Relaxed structures from a DFT study of Ta(HCl)NCl4 adsorbed on N-terminated ε-TaN(10-11)

They can include metastable forms and reference structures, such as a clean host or a free molecule. Learned potentials proposed many of the starting structures, and made any amorphous part.

A slab (Cl5HN49Ta49), relaxed in rev-vdW-DF2 with the first 56 atoms held:
104
Lattice="10.7408 0 0 0 10.4199 0 0 0 27.5" pbc="T T F"
N 3.712 1.023 6
N 9.083 3.628 6
N 3.712 6.233 6
N 9.083 8.838 6
Ta 5.541 0 6.553
Ta 0.17 2.605 6.553
Ta 5.541 5.21 6.553
Ta 0.17 7.815 6.553
Ta 2.224 0 6.961
N 7.594 0.559 6.961
Ta 7.594 2.605 6.961
N 2.224 3.164 6.961
Ta 2.224 5.21 6.961
N 7.594 5.769 6.961
Ta 7.594 7.815 6.961
N 2.224 8.374 6.961
Ta 9.648 0 7.369
Ta 4.277 2.605 7.369
Ta 9.648 5.21 7.369
Ta 4.277 7.815 7.369
N 0.735 1.023 7.922
N 6.106 3.628 7.922
N 0.735 6.233 7.922
N 6.106 8.838 7.922
N 5.292 1.023 8.447
N 10.662 3.628 8.447
N 5.292 6.233 8.447
N 10.662 8.838 8.447
Ta 7.12 0 9
Ta 1.75 2.605 9
Ta 7.12 5.21 9
Ta 1.75 7.815 9
Ta 3.803 0 9.408
N 9.174 0.559 9.408
Ta 9.174 2.605 9.408
N 3.803 3.164 9.408
Ta 3.803 5.21 9.408
N 9.174 5.769 9.408
Ta 9.174 7.815 9.408
N 3.803 8.374 9.408
Ta 0.486 0 9.816
Ta 5.857 2.605 9.816
Ta 0.486 5.21 9.816
Ta 5.857 7.815 9.816
N 2.315 1.023 10.369
N 7.685 3.628 10.369
N 2.315 6.233 10.369
N 7.685 8.838 10.369
N 6.872 1.023 10.894
N 1.501 3.628 10.894
N 6.872 6.233 10.894
N 1.501 8.838 10.894
Ta 8.7 0 11.447
Ta 3.33 2.605 11.447
Ta 8.7 5.21 11.447
Ta 3.33 7.815 11.447
Ta 0.026 2.585 11.848
N 5.382 3.167 11.848
N 0.011 5.769 11.841
Ta 0.014 7.814 11.849
N 0.021 0.544 11.858
Ta 5.395 5.209 11.876
N 5.383 8.374 11.852
Ta 5.388 10.413 11.852
Ta 7.441 2.609 12.255
Ta 2.07 5.211 12.259
Ta 7.436 7.808 12.267
Ta 2.072 10.414 12.279
N 3.898 1.016 12.794
N 9.277 3.616 12.777
N 3.905 6.247 12.816
N 9.263 8.846 12.787
N 8.426 1.012 13.315
N 3.034 3.582 13.346
N 8.431 6.181 13.374
N 3.011 8.794 13.379
Ta 4.99 2.598 13.908
Ta 10.355 5.185 13.888
Ta 4.96 7.839 13.919
Ta 10.352 10.403 13.934
Ta 6.899 0.021 14.248
N 1.635 0.583 14.329
Ta 1.486 2.586 14.267
N 7.012 3.193 14.293
N 1.596 5.764 14.268
N 6.965 8.436 14.255
Ta 6.881 5.19 14.351
Ta 1.51 7.758 14.385
Ta 9.087 2.63 14.589
Ta 3.674 5.181 14.639
Ta 3.711 0.021 14.666
Ta 9.054 7.847 14.655
N 5.415 1.002 15.12
N 10.731 3.585 15.145
N 10.671 8.795 15.157
N 5.351 6.214 15.294
N 4.368 8.839 15.766
Cl 8.286 6.371 16.446
Ta 4.219 7.195 16.663
Cl 3.223 4.775 17.034
Cl 1.852 7.713 17.021
Cl 6.679 3.452 17.701
H 6.462 4.63 18.215
Cl 5.496 7.012 18.616

A slab (Cl5HN49Ta49), relaxed in rev-vdW-DF2 with the first 56 atoms held:
104
Lattice="10.7408 0 0 0 10.4199 0 0 0 27.5" pbc="T T F"
N 3.712 1.023 6
N 9.083 3.628 6
N 3.712 6.233 6
N 9.083 8.838 6
Ta 5.541 0 6.553
Ta 0.17 2.605 6.553
Ta 5.541 5.21 6.553
Ta 0.17 7.815 6.553
Ta 2.224 0 6.961
N 7.594 0.559 6.961
Ta 7.594 2.605 6.961
N 2.224 3.164 6.961
Ta 2.224 5.21 6.961
N 7.594 5.769 6.961
Ta 7.594 7.815 6.961
N 2.224 8.374 6.961
Ta 9.648 0 7.369
Ta 4.277 2.605 7.369
Ta 9.648 5.21 7.369
Ta 4.277 7.815 7.369
N 0.735 1.023 7.922
N 6.106 3.628 7.922
N 0.735 6.233 7.922
N 6.106 8.838 7.922
N 5.292 1.023 8.447
N 10.662 3.628 8.447
N 5.292 6.233 8.447
N 10.662 8.838 8.447
Ta 7.12 0 9
Ta 1.75 2.605 9
Ta 7.12 5.21 9
Ta 1.75 7.815 9
Ta 3.803 0 9.408
N 9.174 0.559 9.408
Ta 9.174 2.605 9.408
N 3.803 3.164 9.408
Ta 3.803 5.21 9.408
N 9.174 5.769 9.408
Ta 9.174 7.815 9.408
N 3.803 8.374 9.408
Ta 0.486 0 9.816
Ta 5.857 2.605 9.816
Ta 0.486 5.21 9.816
Ta 5.857 7.815 9.816
N 2.315 1.023 10.369
N 7.685 3.628 10.369
N 2.315 6.233 10.369
N 7.685 8.838 10.369
N 6.872 1.023 10.894
N 1.501 3.628 10.894
N 6.872 6.233 10.894
N 1.501 8.838 10.894
Ta 8.7 0 11.447
Ta 3.33 2.605 11.447
Ta 8.7 5.21 11.447
Ta 3.33 7.815 11.447
N 0.019 0.563 11.844
Ta 0.017 2.605 11.846
N 5.378 3.146 11.847
Ta 5.391 5.189 11.838
Ta 0.025 7.804 11.844
N 0.02 5.768 11.86
N 5.373 8.375 11.864
Ta 5.381 10.413 11.864
Ta 7.438 7.814 12.25
Ta 2.08 0.002 12.287
Ta 7.437 2.597 12.254
Ta 2.082 5.211 12.27
N 3.881 1.011 12.825
N 9.266 3.63 12.793
N 3.915 6.227 12.805
N 9.279 8.836 12.773
N 8.407 0.997 13.335
N 8.431 6.224 13.316
N 3.063 3.609 13.367
N 3.016 8.798 13.407
Ta 10.359 0.038 13.914
Ta 4.983 2.581 13.913
Ta 10.35 5.233 13.929
Ta 4.98 7.785 13.96
Ta 6.9 5.164 14.213
Ta 6.843 0.015 14.257
N 1.596 0.638 14.277
Ta 1.469 2.63 14.254
N 6.998 3.15 14.303
N 1.623 5.763 14.277
N 7.026 8.421 14.27
Ta 1.515 7.78 14.44
Ta 9.081 2.642 14.593
Ta 9.08 7.881 14.584
Ta 3.706 5.22 14.692
Ta 3.63 10.388 14.768
N 5.366 0.993 15.124
N 5.476 6.119 15.084
N 10.644 8.886 15.122
N 10.713 3.59 15.155
N 4.66 8.802 15.69
Ta 3.455 7.882 16.782
Cl 3.499 5.299 17.115
Cl 1.112 7.314 17.05
Cl 2.706 10.281 17.128
Cl 4.349 7.913 18.965
H 2.419 8.757 20.14
Cl 1.271 9.23 20.529

A slab (Cl5HN49Ta49), relaxed in rev-vdW-DF2 with the first 56 atoms held:
104
Lattice="10.7408 0 0 0 10.4199 0 0 0 27.5" pbc="T T F"
N 3.712 1.023 6
N 9.083 3.628 6
N 3.712 6.233 6
N 9.083 8.838 6
Ta 5.541 0 6.553
Ta 0.17 2.605 6.553
Ta 5.541 5.21 6.553
Ta 0.17 7.815 6.553
Ta 2.224 0 6.961
N 7.594 0.559 6.961
Ta 7.594 2.605 6.961
N 2.224 3.164 6.961
Ta 2.224 5.21 6.961
N 7.594 5.769 6.961
Ta 7.594 7.815 6.961
N 2.224 8.374 6.961
Ta 9.648 0 7.369
Ta 4.277 2.605 7.369
Ta 9.648 5.21 7.369
Ta 4.277 7.815 7.369
N 0.735 1.023 7.922
N 6.106 3.628 7.922
N 0.735 6.233 7.922
N 6.106 8.838 7.922
N 5.292 1.023 8.447
N 10.662 3.628 8.447
N 5.292 6.233 8.447
N 10.662 8.838 8.447
Ta 7.12 0 9
Ta 1.75 2.605 9
Ta 7.12 5.21 9
Ta 1.75 7.815 9
Ta 3.803 0 9.408
N 9.174 0.559 9.408
Ta 9.174 2.605 9.408
N 3.803 3.164 9.408
Ta 3.803 5.21 9.408
N 9.174 5.769 9.408
Ta 9.174 7.815 9.408
N 3.803 8.374 9.408
Ta 0.486 0 9.816
Ta 5.857 2.605 9.816
Ta 0.486 5.21 9.816
Ta 5.857 7.815 9.816
N 2.315 1.023 10.369
N 7.685 3.628 10.369
N 2.315 6.233 10.369
N 7.685 8.838 10.369
N 6.872 1.023 10.894
N 1.501 3.628 10.894
N 6.872 6.233 10.894
N 1.501 8.838 10.894
Ta 8.7 0 11.447
Ta 3.33 2.605 11.447
Ta 8.7 5.21 11.447
Ta 3.33 7.815 11.447
Ta 0.016 2.597 11.843
N 5.38 3.149 11.848
Ta 5.392 5.19 11.843
N 0.02 0.556 11.858
N 0.009 5.762 11.855
Ta 0.024 7.804 11.854
N 5.372 8.375 11.858
Ta 5.385 10.409 11.859
Ta 7.437 2.604 12.257
Ta 2.066 5.212 12.263
Ta 7.429 7.812 12.265
Ta 2.078 10.417 12.278
N 3.89 1.015 12.811
N 9.272 3.626 12.79
N 3.913 6.226 12.801
N 9.273 8.837 12.792
N 8.412 1.004 13.323
N 3.046 3.612 13.314
N 8.421 6.215 13.336
N 3.031 8.8 13.444
Ta 10.352 0.03 13.928
Ta 4.967 2.605 13.917
Ta 10.345 5.228 13.934
Ta 4.985 7.792 13.943
Ta 6.875 5.178 14.248
Ta 6.875 0.014 14.255
N 1.595 0.636 14.258
Ta 1.491 2.634 14.257
N 7.003 3.177 14.306
N 1.634 5.769 14.307
Ta 1.455 7.78 14.327
N 7.011 8.412 14.306
Ta 9.091 2.641 14.595
Ta 3.729 5.195 14.601
Ta 9.088 7.864 14.594
Ta 3.648 0.069 14.728
N 5.401 1.005 15.114
N 5.388 6.108 15.142
N 10.728 3.586 15.159
N 10.687 8.829 15.165
N 4.538 8.768 15.732
Cl 2.063 7.433 17.035
Cl 2.678 0.331 17.093
Ta 4.086 8.768 17.488
Cl 5.072 6.868 18.362
Cl 5.648 10.203 18.505
Cl 2.836 9.063 20.239
H 3.914 9.763 20.44

A slab (Cl5HN49Ta49), relaxed in rev-vdW-DF2 with the first 56 atoms held:
104
Lattice="10.7408 0 0 0 10.4199 0 0 0 27.5" pbc="T T F"
N 3.712 1.023 6
N 9.083 3.628 6
N 3.712 6.233 6
N 9.083 8.838 6
Ta 5.541 0 6.553
Ta 0.17 2.605 6.553
Ta 5.541 5.21 6.553
Ta 0.17 7.815 6.553
Ta 2.224 0 6.961
N 7.594 0.559 6.961
Ta 7.594 2.605 6.961
N 2.224 3.164 6.961
Ta 2.224 5.21 6.961
N 7.594 5.769 6.961
Ta 7.594 7.815 6.961
N 2.224 8.374 6.961
Ta 9.648 0 7.369
Ta 4.277 2.605 7.369
Ta 9.648 5.21 7.369
Ta 4.277 7.815 7.369
N 0.735 1.023 7.922
N 6.106 3.628 7.922
N 0.735 6.233 7.922
N 6.106 8.838 7.922
N 5.292 1.023 8.447
N 10.662 3.628 8.447
N 5.292 6.233 8.447
N 10.662 8.838 8.447
Ta 7.12 0 9
Ta 1.75 2.605 9
Ta 7.12 5.21 9
Ta 1.75 7.815 9
Ta 3.803 0 9.408
N 9.174 0.559 9.408
Ta 9.174 2.605 9.408
N 3.803 3.164 9.408
Ta 3.803 5.21 9.408
N 9.174 5.769 9.408
Ta 9.174 7.815 9.408
N 3.803 8.374 9.408
Ta 0.486 0 9.816
Ta 5.857 2.605 9.816
Ta 0.486 5.21 9.816
Ta 5.857 7.815 9.816
N 2.315 1.023 10.369
N 7.685 3.628 10.369
N 2.315 6.233 10.369
N 7.685 8.838 10.369
N 6.872 1.023 10.894
N 1.501 3.628 10.894
N 6.872 6.233 10.894
N 1.501 8.838 10.894
Ta 8.7 0 11.447
Ta 3.33 2.605 11.447
Ta 8.7 5.21 11.447
Ta 3.33 7.815 11.447
Ta 0.018 7.808 11.849
Ta 5.391 10.402 11.848
N 0.019 0.558 11.863
Ta 0.014 2.599 11.851
N 5.378 3.154 11.863
Ta 5.385 5.199 11.855
N 0.012 5.767 11.858
N 5.376 8.358 11.863
Ta 7.429 2.602 12.271
Ta 2.07 5.225 12.254
Ta 7.434 7.812 12.263
Ta 2.085 10.419 12.275
N 3.916 1.015 12.819
N 9.269 3.629 12.8
N 3.893 6.225 12.825
N 9.274 8.839 12.798
N 8.427 1.002 13.338
N 3.03 3.641 13.27
N 8.415 6.217 13.324
N 3.055 8.82 13.357
Ta 10.363 0.033 13.936
Ta 4.946 2.575 13.926
Ta 10.343 5.227 13.936
Ta 4.968 7.792 13.94
Ta 6.88 10.384 14.24
N 1.64 0.615 14.296
Ta 1.531 2.617 14.296
N 6.971 3.183 14.327
Ta 6.875 5.197 14.254
N 1.607 5.809 14.282
Ta 1.488 7.821 14.259
N 6.998 8.371 14.322
Ta 9.108 2.643 14.602
Ta 9.098 7.844 14.594
Ta 3.617 5.199 14.714
Ta 3.723 10.398 14.699
N 5.42 0.927 15.112
N 5.369 6.119 15.128
N 0.005 3.592 15.152
N 0 8.795 15.151
N 3.572 3.16 15.568
Cl 3.174 0.513 17.148
Cl 3.034 5.518 17.274
Ta 3.29 3.09 17.403
Cl 1.15 2.881 18.262
Cl 5.314 2.965 18.473
Cl 3.033 4.66 20.979
H 4.296 4.906 21.081

A slab (Cl5HN49Ta49), relaxed in rev-vdW-DF2 with the first 56 atoms held:
104
Lattice="10.7408 0 0 0 10.4199 0 0 0 27.5" pbc="T T F"
N 3.712 1.023 6
N 9.083 3.628 6
N 3.712 6.233 6
N 9.083 8.838 6
Ta 5.541 0 6.553
Ta 0.17 2.605 6.553
Ta 5.541 5.21 6.553
Ta 0.17 7.815 6.553
Ta 2.224 0 6.961
N 7.594 0.559 6.961
Ta 7.594 2.605 6.961
N 2.224 3.164 6.961
Ta 2.224 5.21 6.961
N 7.594 5.769 6.961
Ta 7.594 7.815 6.961
N 2.224 8.374 6.961
Ta 9.648 0 7.369
Ta 4.277 2.605 7.369
Ta 9.648 5.21 7.369
Ta 4.277 7.815 7.369
N 0.735 1.023 7.922
N 6.106 3.628 7.922
N 0.735 6.233 7.922
N 6.106 8.838 7.922
N 5.292 1.023 8.447
N 10.662 3.628 8.447
N 5.292 6.233 8.447
N 10.662 8.838 8.447
Ta 7.12 0 9
Ta 1.75 2.605 9
Ta 7.12 5.21 9
Ta 1.75 7.815 9
Ta 3.803 0 9.408
N 9.174 0.559 9.408
Ta 9.174 2.605 9.408
N 3.803 3.164 9.408
Ta 3.803 5.21 9.408
N 9.174 5.769 9.408
Ta 9.174 7.815 9.408
N 3.803 8.374 9.408
Ta 0.486 0 9.816
Ta 5.857 2.605 9.816
Ta 0.486 5.21 9.816
Ta 5.857 7.815 9.816
N 2.315 1.023 10.369
N 7.685 3.628 10.369
N 2.315 6.233 10.369
N 7.685 8.838 10.369
N 6.872 1.023 10.894
N 1.501 3.628 10.894
N 6.872 6.233 10.894
N 1.501 8.838 10.894
Ta 8.7 0 11.447
Ta 3.33 2.605 11.447
Ta 8.7 5.21 11.447
Ta 3.33 7.815 11.447
Ta 0.026 2.585 11.848
N 5.382 3.166 11.848
N 0.011 5.769 11.841
Ta 0.014 7.814 11.849
N 0.021 0.544 11.858
Ta 5.395 5.209 11.875
N 5.383 8.374 11.852
Ta 5.388 10.413 11.852
Ta 7.441 2.609 12.255
Ta 2.07 5.211 12.259
Ta 7.436 7.808 12.267
Ta 2.072 10.414 12.279
N 3.898 1.016 12.794
N 9.277 3.616 12.777
N 3.905 6.247 12.816
N 9.263 8.846 12.787
N 8.426 1.012 13.315
N 3.034 3.582 13.346
N 8.431 6.181 13.373
N 3.011 8.794 13.379
Ta 4.99 2.598 13.908
Ta 10.356 5.185 13.888
Ta 4.96 7.839 13.919
Ta 10.352 10.403 13.934
Ta 6.899 0.02 14.248
N 1.636 0.583 14.329
Ta 1.486 2.586 14.267
N 7.011 3.193 14.292
Ta 6.881 5.19 14.35
N 1.597 5.763 14.268
N 6.965 8.436 14.255
Ta 1.511 7.758 14.386
Ta 9.087 2.63 14.589
Ta 3.674 5.18 14.639
Ta 3.711 0.02 14.666
Ta 9.055 7.846 14.655
N 5.415 1.002 15.12
N 10.731 3.585 15.145
N 10.671 8.795 15.157
N 5.352 6.214 15.293
N 4.369 8.838 15.766
Cl 8.286 6.371 16.446
Ta 4.222 7.194 16.664
Cl 3.229 4.775 17.035
Cl 1.855 7.712 17.02
Cl 6.703 3.417 17.693
H 6.506 4.593 18.218
Cl 5.499 7.014 18.616
